Relaxed structures: Fm-3m Au(100) on P-3m1 BaMg2Sb2(10-11)

16 cells of Au(100) on 3 of BaMg2Sb2(10-11), with [05-3] along [1-10-1]; the film is strained by +0.0% and −3.1% in the plane and +2.4% along its normal. The learned potential PET-MAD placed the film on the substrate, for up to three pairs of terminations. DFT then relaxed up to 6 Å on each side of the interface, with the rest of the substrate held and the rest of the film rigid, and the same atoms of each slab alone.

The interface (Au96Ba18Mg36Sb36), relaxed in r2SCAN+rVV10:
186
Lattice="-7.1638 -9.1385 0 7.1638 -9.1385 0 0 0 46.08" pbc="T T F"
Mg -2.386 -13.335 6.867
Mg 2.39 -13.335 6.867
Mg 0.002 -4.197 6.867
Sb -4.773 -11.932 7.224
Sb 0.003 -11.932 7.224
Sb 4.779 -11.932 7.224
Ba -2.385 -9.342 7.449
Ba 2.39 -9.342 7.449
Ba 0.003 -0.204 7.449
Sb -4.774 -6.82 7.701
Sb 0.002 -6.82 7.701
Sb 4.778 -6.82 7.701
Mg 0.003 -14.604 8.603
Mg -2.385 -5.466 8.603
Mg 2.391 -5.466 8.603
Mg -4.773 -11.494 10.091
Mg 0.003 -11.494 10.091
Mg 4.779 -11.494 10.091
Sb -2.388 -10.065 10.902
Sb 2.388 -10.065 10.902
Sb 0 -0.926 10.902
Ba -4.776 -7.488 11.169
Ba 0 -7.488 11.169
Ba 4.776 -7.488 11.169
Sb 0 -14.051 11.409
Sb -2.388 -4.913 11.409
Sb 2.388 -4.913 11.409
Mg -2.388 -12.645 12.241
Mg 2.388 -12.645 12.241
Mg 0 -3.506 12.241
Mg -2.388 -9.597 13.786
Mg 2.388 -9.597 13.786
Mg 0 -0.459 13.786
Sb -4.776 -8.191 14.618
Sb 0 -8.191 14.618
Sb 4.776 -8.191 14.618
Ba 0 -14.754 14.858
Ba -2.388 -5.616 14.858
Ba 2.388 -5.616 14.858
Sb -2.388 -12.179 15.097
Sb 2.388 -12.179 15.097
Sb 0 -3.041 15.097
Mg -4.776 -10.773 15.929
Mg 0 -10.773 15.929
Mg 4.776 -10.773 15.929
Mg -4.776 -7.725 17.474
Mg 0 -7.725 17.474
Mg 4.776 -7.725 17.474
Sb 0 -15.457 18.307
Sb -2.388 -6.319 18.307
Sb 2.388 -6.319 18.307
Ba -2.388 -12.882 18.546
Ba 2.388 -12.882 18.546
Ba 0 -3.744 18.546
Sb -4.776 -10.307 18.785
Sb 0 -10.307 18.785
Sb 4.776 -10.307 18.785
Mg 0 -18.04 19.617
Mg -2.388 -8.901 19.617
Mg 2.388 -8.901 19.617
Mg 0 -14.992 21.163
Mg -2.388 -5.853 21.163
Mg 2.388 -5.853 21.163
Sb -2.388 -13.585 21.995
Sb 2.388 -13.585 21.995
Sb 0 -4.447 21.995
Ba -4.774 -11.01 22.215
Ba 0 -11.017 22.248
Ba 4.767 -11.026 22.275
Sb -0.017 -17.597 22.443
Sb -2.386 -8.443 22.447
Sb 2.377 -8.447 22.469
Mg -4.792 -7.07 23.185
Mg 4.769 -7.043 23.196
Mg -0.013 -7.036 23.261
Mg -2.372 -13.112 24.796
Mg 2.362 -13.139 24.852
Mg 0.035 -3.948 24.878
Sb -4.715 -11.649 25.607
Sb 0.008 -11.764 25.685
Sb 4.792 -11.761 25.837
Ba -2.332 -9.152 25.893
Ba 7.112 -9.185 25.911
Ba 2.375 -9.165 25.957
Sb -4.835 -6.675 26.039
Sb 4.728 -6.624 26.069
Sb 0.061 -6.575 26.165
Mg -2.468 -5.327 26.544
Mg -0.099 -14.397 26.77
Mg 2.477 -5.049 26.813
Au -4.22 -11.802 28.383
Au -0.138 -12.256 28.462
Au -0.989 -2.12 28.519
Au -2.393 -14.126 28.566
Au 3.925 -12.888 28.598
Au -0.547 -16.451 28.729
Au 1.75 -14.702 28.656
Au 4.422 -9.044 28.73
Au 0.348 -8.54 28.672
Au -3.716 -7.909 28.664
Au -1.394 -6.28 28.737
Au 0.716 -4.414 28.738
Au 2.157 -10.69 28.789
Au -1.96 -10.129 28.825
Au -5.936 -9.575 28.8
Au 2.595 -6.862 28.82
Au -0.329 -14.373 30.677
Au 1.918 -12.759 30.738
Au -2.156 -12.216 30.687
Au -3.436 -5.858 30.737
Au 2.791 -4.713 30.721
Au 4.17 -11.042 30.84
Au 0.097 -10.491 30.825
Au -3.942 -9.907 30.822
Au 6.383 -9.316 30.828
Au -5.709 -7.545 30.837
Au -1.251 -4.16 30.778
Au 0.983 -2.471 30.776
Au 2.36 -8.759 30.884
Au -1.696 -8.164 30.862
Au 4.622 -6.991 30.857
Au 0.57 -6.461 30.854
Au -0.555 -16.424 32.905
Au 1.682 -14.717 32.888
Au -2.347 -14.143 32.886
Au 3.92 -13.034 32.907
Au -0.114 -12.467 32.874
Au -4.144 -11.896 32.872
Au 2.13 -10.772 32.91
Au -1.912 -10.202 32.898
Au -5.933 -9.603 32.905
Au 4.376 -9.03 32.925
Au 0.33 -8.473 32.92
Au -3.706 -7.873 32.907
Au 2.578 -6.725 32.917
Au -1.459 -6.161 32.916
Au 0.79 -4.454 32.906
Au -0.996 -2.185 32.909
Au -0.336 -14.456 35.006
Au 1.903 -12.742 35.006
Au -2.127 -12.171 35.006
Au 4.142 -11.029 35.006
Au 0.112 -10.458 35.006
Au -3.917 -9.886 35.006
Au 6.38 -9.315 35.006
Au 2.351 -8.744 35.006
Au -1.679 -8.173 35.006
Au -5.709 -7.602 35.006
Au 4.59 -7.031 35.006
Au 0.56 -6.46 35.006
Au -3.47 -5.888 35.006
Au 2.799 -4.746 35.006
Au -1.231 -4.175 35.006
Au 1.008 -2.462 35.006
Au -0.564 -16.462 37.128
Au 1.674 -14.748 37.128
Au -2.355 -14.177 37.128
Au 3.913 -13.035 37.128
Au -0.117 -12.464 37.128
Au -4.146 -11.893 37.128
Au 2.122 -10.75 37.128
Au -1.908 -10.179 37.128
Au -5.937 -9.608 37.128
Au 4.361 -9.037 37.128
Au 0.331 -8.466 37.128
Au -3.699 -7.894 37.128
Au 2.57 -6.752 37.128
Au -1.46 -6.181 37.128
Au 0.779 -4.468 37.128
Au -1.012 -2.183 37.128
Au -0.34 -14.463 39.232
Au 1.898 -12.749 39.232
Au -2.131 -12.178 39.232
Au 4.137 -11.036 39.232
Au 0.107 -10.465 39.232
Au -3.922 -9.893 39.232
Au 6.376 -9.322 39.232
Au 2.346 -8.751 39.232
Au -1.683 -8.18 39.232
Au -5.713 -7.609 39.232
Au 4.585 -7.038 39.232
Au 0.555 -6.467 39.232
Au -3.474 -5.895 39.232
Au 2.794 -4.753 39.232
Au -1.236 -4.182 39.232
Au 1.003 -2.469 39.232

The strained slab of Fm-3m Au(100) alone (Au96), relaxed in r2SCAN+rVV10:
96
Lattice="-7.1638 -9.1385 0 7.1638 -9.1385 0 0 0 24" pbc="T T F"
Au -0.564 -16.459 6.772
Au 1.675 -14.746 6.772
Au -2.355 -14.175 6.772
Au 3.914 -13.033 6.772
Au -0.116 -12.461 6.772
Au -4.146 -11.89 6.772
Au 2.123 -10.748 6.772
Au -1.907 -10.177 6.772
Au -5.936 -9.606 6.772
Au 4.362 -9.034 6.772
Au 0.332 -8.463 6.772
Au -3.698 -7.892 6.772
Au 2.57 -6.75 6.772
Au -1.459 -6.179 6.772
Au 0.779 -4.465 6.772
Au -1.011 -2.181 6.772
Au -0.34 -14.46 8.843
Au 1.898 -12.747 8.843
Au -2.131 -12.176 8.843
Au 4.137 -11.033 8.843
Au 0.108 -10.462 8.843
Au -3.922 -9.891 8.843
Au 6.376 -9.32 8.843
Au 2.346 -8.749 8.843
Au -1.683 -8.178 8.843
Au -5.713 -7.606 8.843
Au 4.585 -7.035 8.843
Au 0.555 -6.464 8.843
Au -3.474 -5.893 8.843
Au 2.794 -4.75 8.843
Au -1.236 -4.179 8.843
Au 1.003 -2.466 8.843
Au -0.563 -16.459 10.945
Au 1.675 -14.745 10.945
Au -2.354 -14.174 10.945
Au 3.914 -13.032 10.945
Au -0.116 -12.461 10.945
Au -4.145 -11.889 10.945
Au 2.123 -10.747 10.945
Au -1.907 -10.176 10.945
Au -5.936 -9.605 10.945
Au 4.362 -9.034 10.945
Au 0.332 -8.463 10.945
Au -3.698 -7.891 10.945
Au 2.571 -6.749 10.945
Au -1.459 -6.178 10.945
Au 0.78 -4.464 10.945
Au -1.011 -2.18 10.945
Au -0.338 -14.46 13.053
Au 1.901 -12.746 13.053
Au -2.128 -12.175 13.053
Au 4.14 -11.033 13.053
Au 0.11 -10.461 13.053
Au -3.919 -9.89 13.053
Au 6.379 -9.319 13.053
Au 2.349 -8.748 13.053
Au -1.681 -8.177 13.053
Au -5.71 -7.606 13.053
Au 4.588 -7.035 13.053
Au 0.558 -6.463 13.053
Au -3.472 -5.892 13.053
Au 2.797 -4.75 13.053
Au -1.233 -4.179 13.053
Au 1.006 -2.465 13.053
Au -0.566 -16.466 15.174
Au 1.672 -14.752 15.174
Au -2.357 -14.181 15.174
Au 3.911 -13.039 15.174
Au -0.119 -12.467 15.174
Au -4.148 -11.896 15.174
Au 2.12 -10.754 15.174
Au -1.909 -10.183 15.174
Au -5.939 -9.612 15.174
Au 4.359 -9.04 15.174
Au 0.329 -8.469 15.174
Au -3.7 -7.898 15.174
Au 2.568 -6.756 15.174
Au -1.462 -6.185 15.174
Au 0.777 -4.471 15.174
Au -1.014 -2.187 15.174
Au -0.342 -14.466 17.278
Au 1.896 -12.753 17.278
Au -2.133 -12.182 17.278
Au 4.135 -11.04 17.278
Au 0.106 -10.468 17.278
Au -3.924 -9.897 17.278
Au 6.374 -9.326 17.278
Au 2.344 -8.755 17.278
Au -1.685 -8.184 17.278
Au -5.715 -7.613 17.278
Au 4.583 -7.042 17.278
Au 0.553 -6.47 17.278
Au -3.476 -5.899 17.278
Au 2.792 -4.757 17.278
Au -1.238 -4.186 17.278
Au 1.001 -2.472 17.278
